Relaxed surfaces of CsSb2Ag4 (R-3m)

Miller indices refer to the conventional cell with roughly a = 4.8 Å, c = 30.3 Å. A slab's termination, or an adsorbate's site, needn't be the most stable one. Unless it was free, the lattice is the bulk crystal's, which may come from another functional.

A (0001) slab (16 Ag, 4 Cs and 8 Sb atoms), relaxed in r2SCAN+rVV10:
28
Lattice="4.6755 0 0 0 8.0982 0 0 0 36.1278" pbc="T T F"
Cs 0 8.029 8.504
Sb 0 2.765 10.851
Sb 2.338 6.687 10.934
Ag 2.338 1.334 11.47
Ag 0 5.42 11.745
Ag 0 0.073 12.477
Ag 2.338 3.981 12.458
Ag 0 2.752 13.735
Ag 2.338 6.693 13.783
Ag 2.338 1.336 14.559
Ag 0 5.407 14.8
Sb 0 0.021 15.314
Sb 2.338 4.023 15.33
Cs 0 2.686 18.077
Cs 2.338 6.762 18.051
Sb 2.338 1.329 20.813
Sb 0 5.424 20.798
Ag 2.338 4.041 21.328
Ag 0 0.013 21.569
Ag 0 2.754 22.345
Ag 2.338 6.695 22.393
Ag 2.338 1.277 23.651
Ag 0 5.466 23.67
Ag 2.338 4.028 24.383
Ag 0 0.015 24.658
Sb 0 2.761 25.193
Sb 2.338 6.683 25.277
Cs 2.338 1.419 27.624

A (21-37) slab (32 Ag, 8 Cs and 16 Sb atoms), relaxed in r2SCAN+rVV10 with the first 21 atoms held:
56
Lattice="12.1861 0 0 -5.9075 10.6584 0 0 0 27.7229" pbc="T T F"
Sb 6.397 3.41 12.079
Ag 5.731 0.726 12.337
Ag -0.787 5.591 12.549
Cs 5.382 7.085 12.528
Ag -0.636 8.579 12.508
Ag -1.246 2.785 12.719
Sb 10.273 0.101 12.977
Sb -3.098 6.952 13.519
Ag 8.422 4.268 13.776
Ag 7.962 1.463 13.947
Ag 1.904 9.133 13.988
Cs -4.114 10.627 13.967
Ag 1.444 6.328 14.158
Sb 0.778 3.644 14.416
Sb -0.407 10.495 14.958
Ag -1.073 7.811 15.215
Ag 10.502 2.017 15.427
Cs 4.485 3.511 15.406
Ag -1.533 5.005 15.386
Ag 4.135 9.87 15.598
Sb 3.469 7.186 15.855
Cs 3.166 7.209 7.965
Sb 8.301 0.217 8.539
Ag -2.78 5.706 8.589
Sb 7.164 7.216 8.561
Ag -2.453 8.531 8.562
Ag 8.972 2.895 8.792
Cs -0.106 0.241 9.35
Ag 0.11 9.661 9.522
Sb -0.836 4.103 9.689
Ag 6.787 4.746 9.656
Ag 6.414 1.812 9.782
Ag -0.64 6.927 10.074
Sb -2.231 10.31 10.674
Ag -3.516 7.656 10.938
Cs 2.699 3.458 11.007
Ag 2.466 9.756 11.137
Ag 9.1 4.747 11.228
Ag 8.766 1.838 11.315
Sb 1.703 7.168 11.567
Sb 8.203 3.466 16.471
Ag 0.92 5.477 16.64
Ag 7.301 0.858 16.713
Ag 1.112 8.691 16.698
Ag 0.435 2.78 17.232
Cs 7.127 7.028 17.194
Sb 12.021 0.115 17.379
Sb -1.246 6.922 17.961
Ag 9.66 1.301 18.079
Ag -1.872 4.144 18.081
Ag 3.552 9.103 18.194
Ag 2.881 6.301 18.366
Cs 3.659 0.054 18.637
Sb 1.514 10.558 19.316
Sb 0.556 4.981 19.377
Ag 0.922 7.928 19.402

A (01-15) slab (16 Ag, 4 Cs and 8 Sb atoms), relaxed in r2SCAN+rVV10 with the first 14 atoms held:
28
Lattice="4.6755 0 0 2.3377 11.9598 0 0 0 28.2509" pbc="T T F"
Ag 2.338 1.259 11.533
Ag 4.675 3.836 11.659
Sb 2.338 11.167 11.766
Cs 2.338 7.39 12.454
Sb 2.338 3.614 13.142
Ag 4.675 10.945 13.249
Ag 4.675 1.562 13.375
Ag 2.338 10.934 14.876
Ag 2.338 1.551 15.002
Sb 4.675 8.882 15.109
Cs 4.675 5.105 15.797
Sb 4.675 1.329 16.485
Ag 2.338 8.66 16.592
Ag 4.675 11.237 16.718
Sb 2.338 1.701 8.302
Ag 2.338 5.647 8.393
Ag 4.675 3.596 8.527
Cs 4.675 9.873 8.893
Sb 4.675 6.085 9.693
Ag 4.675 1.154 9.814
Ag 2.338 3.682 10.232
Ag 4.675 8.814 18.019
Ag 2.338 11.342 18.437
Sb 2.338 6.411 18.558
Cs 2.338 2.622 19.358
Ag 2.338 8.899 19.724
Ag 4.675 6.848 19.858
Sb 4.675 10.795 19.949

A (11-20) slab (20 Ag, 5 Cs and 10 Sb atoms), relaxed in r2SCAN+rVV10 with the first 7 atoms held:
35
Lattice="8.0982 0 0 2.6994 9.8739 0 0 0 25.731" pbc="T T F"
Cs 0 0 12.865
Sb 2.699 2.73 12.865
Ag 5.399 3.383 12.865
Ag 8.098 4.292 12.865
Ag 2.699 5.582 12.865
Ag 5.399 6.491 12.865
Sb 8.098 7.144 12.865
Cs 0 0 7.745
Sb 2.652 2.879 8.014
Sb 8.146 6.995 8.014
Ag 5.277 3.545 8.373
Ag 8.114 4.315 8.437
Ag 2.683 5.559 8.437
Ag 5.521 6.329 8.373
Cs 4.049 0 10.325
Sb 6.782 2.635 10.506
Ag 1.431 3.134 10.495
Ag 9.367 6.74 10.495
Sb 4.016 7.239 10.506
Ag 3.988 4.36 10.681
Ag 6.809 5.514 10.681
Ag 3.988 4.36 15.05
Ag 6.809 5.514 15.05
Sb 6.782 2.635 15.225
Ag 1.431 3.134 15.236
Ag 9.367 6.74 15.236
Sb 4.016 7.239 15.225
Cs 4.049 0 15.406
Ag 8.114 4.315 17.294
Ag 2.683 5.559 17.294
Ag 5.277 3.545 17.358
Ag 5.521 6.329 17.358
Sb 2.652 2.879 17.717
Sb 8.146 6.995 17.717
Cs 0 0 17.986

A (21-37) slab (64 Ag, 16 Cs and 32 Sb atoms), relaxed in r2SCAN+rVV10 with the first 42 atoms held:
112
Lattice="12.1861 0 0 0.371 21.3168 0 0 0 27.9345" pbc="T T F"
Sb 6.397 3.41 12.079
Sb 0.49 14.068 12.079
Ag 5.731 0.726 12.337
Ag 12.01 11.384 12.337
Ag 11.399 5.591 12.549
Cs 5.382 7.085 12.528
Ag 11.55 8.579 12.508
Ag 5.492 16.249 12.549
Cs 11.66 17.743 12.528
Ag 5.642 19.237 12.508
Ag 10.94 2.785 12.719
Ag 5.032 13.444 12.719
Sb 10.273 0.101 12.977
Sb 4.366 10.76 12.977
Sb 9.088 6.952 13.519
Sb 3.181 17.611 13.519
Ag 8.422 4.268 13.776
Ag 2.514 14.927 13.776
Ag 7.962 1.463 13.947
Ag 2.055 12.121 13.947
Ag 1.904 9.133 13.988
Cs 8.072 10.627 13.967
Ag 8.183 19.792 13.988
Cs 2.165 21.286 13.967
Ag 1.444 6.328 14.158
Ag 7.723 16.986 14.158
Sb 0.778 3.644 14.416
Sb 7.057 14.302 14.416
Sb 11.779 10.495 14.958
Sb 5.871 21.153 14.958
Ag 11.113 7.811 15.215
Ag 5.205 18.469 15.215
Ag 10.502 2.017 15.427
Cs 4.485 3.511 15.406
Ag 10.653 5.005 15.386
Ag 4.595 12.676 15.427
Cs 10.763 14.17 15.406
Ag 4.746 15.663 15.386
Ag 4.135 9.87 15.598
Ag 10.414 20.528 15.598
Sb 3.469 7.186 15.855
Sb 9.748 17.844 15.855
Cs 9.56 17.833 7.955
Sb 8.397 0.18 8.596
Ag 8.949 2.83 8.568
Sb 9.267 5.743 8.597
Sb 2.352 10.786 8.556
Ag 3.54 16.268 8.568
Sb 1.349 17.833 8.581
Ag 3.938 19.114 8.571
Ag 3.024 13.464 8.766
Cs 12.175 0.143 9.346
Cs 6.121 10.732 9.302
Ag 6.927 4.415 9.577
Ag 0.907 15.345 9.636
Ag 6.512 20.094 9.647
Sb 5.412 14.594 9.712
Ag 6.345 1.615 9.78
Ag 0.184 9.532 9.85
Ag 0.48 12.397 9.769
Ag 11.679 6.674 9.934
Sb 11.152 3.839 9.984
Ag 5.695 17.408 10.033
Sb 4.139 21.06 10.546
Sb 9.95 10.406 10.649
Cs 2.752 3.582 10.73
Ag 9.24 7.806 10.757
Ag 2.844 18.328 10.942
Cs 8.971 14.143 11.024
Ag 2.619 9.728 11.132
Ag 8.796 1.915 11.236
Ag 3.198 15.414 11.231
Ag 8.824 20.422 11.177
Ag 8.938 5.084 11.306
Ag 2.835 12.498 11.309
Sb 1.688 7.169 11.519
Sb 7.988 17.838 11.526
Sb 8.178 3.427 16.416
Sb 2.25 14.074 16.409
Ag 0.929 5.512 16.629
Ag 7.403 19.415 16.626
Ag 1.07 8.681 16.698
Ag 7.039 16.499 16.704
Ag 7.247 0.868 16.802
Ag 1.413 11.491 16.757
Cs 1.267 17.77 16.91
Ag 7.394 13.585 16.992
Ag 0.626 2.79 17.178
Cs 7.114 7.014 17.205
Sb 12.103 0.19 17.286
Sb 6.098 10.853 17.388
Ag 4.542 14.505 17.902
Ag 10.373 3.922 18
Sb 10.901 6.757 17.95
Ag 9.682 1.064 18.085
Ag 3.521 8.981 18.155
Sb 4.825 17.319 18.222
Ag 9.757 19.516 18.166
Ag 3.725 11.819 18.287
Ag 9.33 16.568 18.299
Ag 2.939 6.181 18.357
Cs 9.877 10.453 18.589
Cs 4.116 21.181 18.633
Ag 7.213 18.448 19.168
Sb 0.599 4.853 19.338
Sb 1.469 10.416 19.338
Ag 0.918 7.766 19.366
Ag 6.3 12.799 19.364
Sb 8.888 14.08 19.354
Ag 6.697 15.645 19.367
Sb 7.886 21.127 19.378
Cs 0.678 14.08 19.979

A (31-42) slab (40 Ag, 10 Cs and 20 Sb atoms), relaxed in r2SCAN+rVV10 with the first 26 atoms held:
70
Lattice="10.2362 0 0 -4.2712 16.3077 0 0 0 27.6175" pbc="T T F"
Ag 2.004 9.908 11.805
Ag 6.617 1.063 12.012
Cs -2.136 8.824 12.129
Ag 3.619 0.278 12.247
Ag 3.961 7.74 12.454
Sb 1.209 7.019 12.669
Sb 3.688 15.041 12.709
Ag 0.937 14.32 12.924
Ag 5.549 5.475 13.131
Cs -3.203 13.236 13.249
Ag 2.552 4.69 13.366
Ag 2.893 12.152 13.573
Sb 6.891 3.145 13.828
Sb 0.141 11.431 13.789
Ag 4.14 2.425 14.044
Ag 4.481 9.887 14.251
Cs 0 1.34 14.369
Ag 1.484 9.102 14.486
Ag 6.096 0.256 14.693
Sb 5.824 7.557 14.948
Sb -0.926 15.843 14.909
Ag 3.072 6.837 15.164
Ag 3.414 14.299 15.371
Cs -1.068 5.753 15.488
Ag 0.416 13.514 15.606
Ag 5.028 4.668 15.813
Sb 3.728 6.231 8.214
Cs 7.147 11.609 8.398
Ag 5.526 3.992 8.695
Ag 1.156 12.929 8.892
Sb 0.342 10.191 8.999
Ag 2.827 3.658 9.098
Sb 6.808 1.725 9.274
Ag 2.959 10.739 9.32
Ag 4.15 1.193 9.716
Cs 5.899 16.244 9.678
Ag 1.791 7.949 9.794
Ag 4.594 8.512 9.792
Sb -0.809 14.546 10.211
Ag 1.814 15.376 10.2
Cs -0.916 4.582 10.4
Sb 5.869 6.16 10.383
Ag 3.007 5.685 10.889
Ag 3.172 13.007 10.93
Ag 0.07 11.998 11.187
Sb 4.83 10.735 11.402
Sb 2.145 2.547 11.491
Ag 4.984 3.336 11.461
Sb 4.888 12.029 16.126
Sb 2.203 3.841 16.215
Ag 2.048 11.241 16.156
Ag 6.963 2.578 16.43
Ag 3.86 1.569 16.688
Ag 4.025 8.892 16.729
Sb 1.164 8.417 17.234
Cs -2.287 9.995 17.218
Sb 7.842 0.03 17.406
Ag 0.948 15.508 17.417
Ag 2.439 6.064 17.826
Ag 5.242 6.627 17.824
Ag 2.883 13.384 17.902
Cs -3.137 14.64 17.94
Ag 4.074 3.838 18.298
Sb 0.224 12.852 18.344
Ag 4.206 10.918 18.52
Sb 6.691 4.385 18.619
Ag 5.877 1.648 18.725
Ag 1.507 10.585 18.922
Cs -0.114 2.967 19.22
Sb 3.305 8.346 19.403

A (11-26) slab (20 Ag, 5 Cs and 10 Sb atoms), relaxed in r2SCAN+rVV10 with the first 13 atoms held:
35
Lattice="8.0982 0 0 2.6994 10.9249 0 0 0 26.7208" pbc="T T F"
Ag 6.749 0.043 11.524
Ag 1.35 0.864 11.913
Sb 4.049 1.455 12.192
Sb 5.399 7.389 12.416
Ag 8.098 7.98 12.695
Ag 2.699 8.801 13.084
Cs 6.749 3.922 13.36
Ag 5.399 9.967 13.636
Ag 8.098 10.788 14.025
Sb 8.098 0.454 14.305
Sb 9.448 6.389 14.529
Ag 4.049 6.979 14.808
Ag 6.749 7.801 15.197
Sb 5.458 9.579 8.206
Cs 6.777 6.027 8.76
Ag 8.065 10.375 8.902
Ag 2.909 10.76 9.133
Ag 2.847 1.021 9.551
Ag 5.536 2.043 9.94
Sb 8.203 2.435 9.883
Sb 9.439 8.358 10.265
Ag 4.067 8.651 10.417
Ag 6.578 9.705 11.11
Cs 2.707 4.91 11.174
Cs 2.692 2.933 15.547
Ag 9.618 9.063 15.611
Ag 4.031 10.117 16.304
Sb 6.757 10.41 16.455
Sb 5.294 5.408 16.838
Ag 7.961 5.8 16.78
Ag 2.552 6.822 17.17
Ag 5.19 8.008 17.588
Ag 8.131 8.393 17.819
Cs 6.72 1.816 17.961
Sb 2.64 9.189 18.515

A (1 2 -3 11) slab (32 Ag, 8 Cs and 16 Sb atoms), relaxed in r2SCAN+rVV10 with the first 24 atoms held:
56
Lattice="12.1861 0 0 4.4847 11.5286 0 0 0 27.4317" pbc="T T F"
Ag 11.639 10.642 11.618
Cs 4.114 2.192 11.72
Ag 13.26 5.271 11.822
Sb 8.717 6.09 12.182
Ag 10.131 0.799 12.26
Ag 11.179 7.976 12.51
Sb 12.593 2.686 12.589
Ag 8.051 3.505 12.948
Cs 5.011 6.584 13.051
Ag 14.156 9.662 13.153
Sb 9.614 10.481 13.512
Ag 11.028 5.191 13.591
Ag 7.591 0.839 13.841
Sb 13.49 7.077 13.919
Ag 8.948 7.896 14.279
Cs 5.908 10.975 14.381
Ag 10.569 2.525 14.484
Sb 6.026 3.344 14.843
Ag 11.925 9.582 14.922
Ag 8.488 5.231 15.171
Sb 14.387 11.469 15.25
Ag 5.36 0.759 15.609
Cs 2.32 3.838 15.712
Ag 11.466 6.917 15.814
Sb 10.65 4.387 8.258
Cs 6.863 4.757 8.738
Ag 12.908 6.272 8.931
Ag 10.217 1.871 9.392
Ag 3.491 7.672 9.438
Sb 11.578 8.896 9.397
Ag 12.756 3.459 9.723
Sb 3.02 5.043 9.673
Ag 10.46 6.465 10.095
Cs 7.873 9.442 10.129
Ag 13.93 10.625 10.081
Ag 12.459 0.76 10.627
Sb 7.835 1.662 10.793
Ag 13.558 7.954 11.104
Sb 4.133 9.72 11.107
Ag 10.288 3.872 11.257
Ag 8.331 2.158 16.174
Sb 6.785 7.838 16.325
Ag 9.546 9.605 16.328
Sb 10.785 4.369 16.638
Ag 6.16 5.27 16.804
Cs 15.231 8.117 17.303
Ag 12.644 11.094 17.337
Ag 9.174 6.934 17.351
Ag 5.863 2.571 17.709
Sb 3.413 0.987 17.759
Ag 8.402 4.159 18.04
Sb 11.526 8.663 18.034
Ag 7.427 9.886 17.994
Ag 10.197 11.287 18.501
Cs 11.757 1.273 18.694
Sb 7.97 1.643 19.174

A (2 1 -3 10) slab (32 Ag, 8 Cs and 16 Sb atoms), relaxed in r2SCAN+rVV10 with the first 22 atoms held:
56
Lattice="11.2535 0 0 -1.9425 12.2167 0 0 0 27.3962" pbc="T T F"
Cs 5.426 9.81 11.659
Sb 8.468 12.083 12.219
Ag 3.105 2.283 12.305
Ag 1.66 4.737 12.269
Ag -0.119 7.139 12.408
Ag 9.689 9.593 12.372
Sb 2.383 12.01 12.458
Cs 7.368 2.066 13.018
Sb 10.411 4.339 13.578
Ag 1.66 9.211 13.629
Ag 0.378 1.85 13.732
Ag 3.105 6.757 13.665
Sb 4.326 4.267 13.818
Ag -0.119 11.612 13.768
Cs 7.368 6.54 14.378
Sb -0.843 8.813 14.938
Ag 3.603 1.468 14.988
Ag 3.105 11.23 15.024
Ag 1.823 3.869 15.127
Ag 0.378 6.323 15.091
Sb 4.326 8.74 15.178
Cs 7.368 11.013 15.738
Sb 0.27 10.747 8.323
Cs 5.126 0.942 8.517
Ag 0.973 0.995 8.638
Ag -0.422 3.461 8.64
Sb 8.233 3.133 9.071
Sb 2.234 3.386 9.487
Ag -0.44 8.395 9.657
Ag 9.56 0.934 9.822
Ag 9.218 10.73 9.831
Ag 0.651 5.763 9.893
Cs 5.384 5.467 9.953
Ag 1.443 10.082 10.761
Sb 8.643 7.451 10.892
Ag 9.405 4.779 10.966
Ag 1.84 0.163 11.083
Sb 2.42 7.559 11.117
Ag 0.143 2.604 11.2
Ag 3.34 6.002 16.197
Sb 1.063 1.047 16.279
Ag 1.643 8.443 16.313
Ag 5.332 3.827 16.43
Sb 6.094 1.155 16.505
Ag 0.098 10.741 16.635
Cs 9.353 3.139 17.443
Ag 2.832 2.843 17.503
Ag 5.177 7.672 17.574
Ag 3.576 10.093 17.565
Ag 3.924 0.211 17.739
Sb 1.25 5.22 17.909
Sb 6.504 5.473 18.325
Ag 3.905 5.145 18.756
Ag 2.51 7.611 18.758
Cs 9.611 7.664 18.879
Sb 1.27 10.076 19.073

A (01-14) slab (36 Ag, 9 Cs and 18 Sb atoms), relaxed in r2SCAN+rVV10 with the first 23 atoms held:
63
Lattice="4.6755 0 0 0 33.7604 0 0 0 26.7315" pbc="T T F"
Ag 0 31.549 11.436
Ag 2.338 12.416 11.743
Ag 0 9.839 11.872
Sb 2.338 24.243 12.056
Cs 0 16.032 12.182
Sb 2.338 7.821 12.307
Ag 0 22.224 12.491
Ag 2.338 19.648 12.62
Ag 0 0.515 12.927
Ag 2.338 31.699 13.056
Sb 0 12.342 13.241
Cs 2.338 4.131 13.366
Sb 0 29.68 13.491
Ag 2.338 10.323 13.675
Ag 0 7.747 13.805
Ag 2.338 22.374 14.111
Ag 0 19.798 14.241
Sb 2.338 0.441 14.425
Cs 0 25.99 14.55
Sb 2.338 17.779 14.675
Ag 0 32.183 14.859
Ag 2.338 29.606 14.989
Ag 0 10.473 15.295
Sb 0 24.114 7.685
Ag 0 13.933 8.28
Cs 2.338 18.351 8.333
Sb 0 10.057 8.627
Ag 2.338 11.943 8.699
Ag 2.338 23.986 9.083
Ag 0 21.843 9.185
Ag 2.338 2.005 9.459
Cs 0 6.32 9.548
Sb 2.338 14.581 9.483
Ag 0 0.012 9.835
Sb 2.338 31.871 9.822
Ag 2.338 9.633 10.218
Ag 0 12.198 10.355
Ag 0 24.371 10.558
Cs 2.338 28.021 10.597
Sb 0 2.614 10.695
Ag 2.338 21.689 10.825
Sb 0 19.739 10.991
Ag 2.338 0.271 11.528
Ag 2.338 7.991 15.203
Sb 0 22.283 15.741
Ag 2.338 20.333 15.907
Sb 0 5.647 16.037
Cs 2.338 14.001 16.134
Ag 0 17.651 16.174
Ag 0 29.824 16.376
Ag 2.338 32.389 16.513
Ag 0 8.25 16.897
Sb 2.338 10.151 16.91
Cs 0 1.941 17.184
Sb 2.338 27.441 17.249
Ag 2.338 6.256 17.272
Ag 0 20.179 17.547
Ag 2.338 18.036 17.649
Ag 2.338 30.079 18.032
Sb 0 31.965 18.104
Cs 2.338 23.671 18.398
Ag 0 28.089 18.452
Sb 0 17.908 19.046

A (21-37) slab (32 Ag, 8 Cs and 16 Sb atoms), relaxed in r2SCAN+rVV10 with the first 21 atoms held:
56
Lattice="12.1861 0 0 -5.9075 10.6584 0 0 0 27.873" pbc="T T F"
Sb -3.098 6.952 12.059
Ag 8.422 4.268 12.316
Ag 7.962 1.463 12.487
Ag 1.904 9.133 12.528
Cs -4.114 10.627 12.508
Ag 1.444 6.328 12.699
Sb 0.778 3.644 12.956
Sb -0.407 10.495 13.498
Ag -1.073 7.811 13.756
Cs 4.485 3.511 13.947
Ag -1.533 5.005 13.926
Ag 10.502 2.017 13.967
Ag 4.135 9.87 14.138
Sb 3.469 7.186 14.395
Sb 8.191 3.379 14.937
Ag 7.525 0.695 15.195
Ag 1.007 5.56 15.406
Cs 7.175 7.054 15.386
Ag 1.158 8.547 15.365
Ag 0.548 2.754 15.577
Sb 12.067 0.07 15.835
Cs 11.705 0.068 7.934
Sb -1.132 3.782 8.548
Ag -0.205 9.328 8.633
Sb 3.4 0.038 8.704
Ag -0.519 6.489 8.798
Cs 2.65 3.796 9.32
Ag -2.809 8.208 9.624
Ag 8.823 2.556 9.678
Ag 9.11 5.344 9.747
Sb 1.846 7.741 9.672
Ag 1.94 10.557 10.084
Sb 6.409 3.085 10.678
Ag 5.137 0.616 10.785
Cs 5.402 6.968 10.982
Ag -0.976 2.594 11.102
Ag -0.441 8.317 11.213
Ag -0.734 5.374 11.288
Sb 10.29 0.049 11.535
Sb -1.329 6.954 16.384
Ag 9.723 1.53 16.631
Ag 3.559 9.135 16.639
Ag -2.208 4.35 16.724
Ag 3.385 6.296 17.143
Sb 2.496 3.682 17.314
Cs -2.514 10.45 17.48
Ag 0.909 7.574 17.924
Sb 1.272 10.429 17.98
Ag 0.152 4.819 18.072
Ag -0.085 1.993 18.154
Ag 5.629 9.858 18.388
Cs 6.308 3.565 18.722
Sb 5.213 7.253 18.972
Ag 9.417 0.878 19.267
Sb 10.14 3.491 19.345
Ag 3.04 8.74 19.31

A (12-38) slab (32 Ag, 8 Cs and 16 Sb atoms), relaxed in r2SCAN+rVV10 with the first 21 atoms held:
56
Lattice="11.2535 0 0 -3.8851 11.7443 0 0 0 27.5952" pbc="T T F"
Ag -1.564 11.581 11.84
Ag 3.603 3.053 12.208
Sb 4.326 6.084 12.333
Cs 9.311 0.288 12.433
Sb -0.843 6.236 12.533
Ag -0.119 9.267 12.658
Ag 5.048 0.739 13.027
Ag 0.378 3.848 13.254
Ag 1.66 7.064 13.622
Sb 2.383 10.095 13.748
Cs 7.368 4.299 13.847
Sb -2.785 10.247 13.947
Ag 1.823 1.534 14.073
Ag 3.105 4.75 14.441
Ag -1.564 7.859 14.668
Ag -0.282 11.075 15.037
Sb 4.326 2.362 15.162
Cs 5.426 8.31 15.262
Sb 10.411 2.513 15.362
Ag -0.119 5.545 15.487
Ag 1.162 8.761 15.855
Cs -3.679 11.739 7.985
Sb 1.319 5.961 8.31
Ag 1.922 8.932 8.846
Ag 7.069 0.015 9.097
Sb 4.576 9.468 9.155
Ag 2.659 3.787 9.379
Cs 9.391 4.133 9.358
Ag 3.618 6.71 9.561
Sb -0.729 10.057 9.588
Ag 3.903 1.197 10.038
Ag 5.207 4.443 10.312
Ag 0.071 7.503 10.262
Sb 6.409 2.082 10.74
Sb 1.104 2.215 11.045
Cs 7.447 7.989 10.973
Ag 1.578 10.688 11.006
Ag 1.683 5.444 11.347
Ag 3.436 8.663 11.619
Ag 7.38 11.69 16.026
Ag 1.835 3.141 16.345
Sb 2.343 6.388 16.635
Ag -1.986 9.735 16.664
Cs 7.301 0.529 16.96
Sb 8.326 6.464 16.951
Ag 3.452 1.035 17.4
Ag 9.534 4.116 17.393
Ag -0.446 7.415 17.648
Ag -0.082 1.831 18.092
Sb 0.358 10.21 18.126
Ag 0.828 4.764 18.297
Sb 6.464 10.667 18.454
Cs 5.186 4.902 18.709
Ag 8.084 8.512 18.731
Ag -2.241 11.429 18.917
Sb 2.212 2.574 19.358
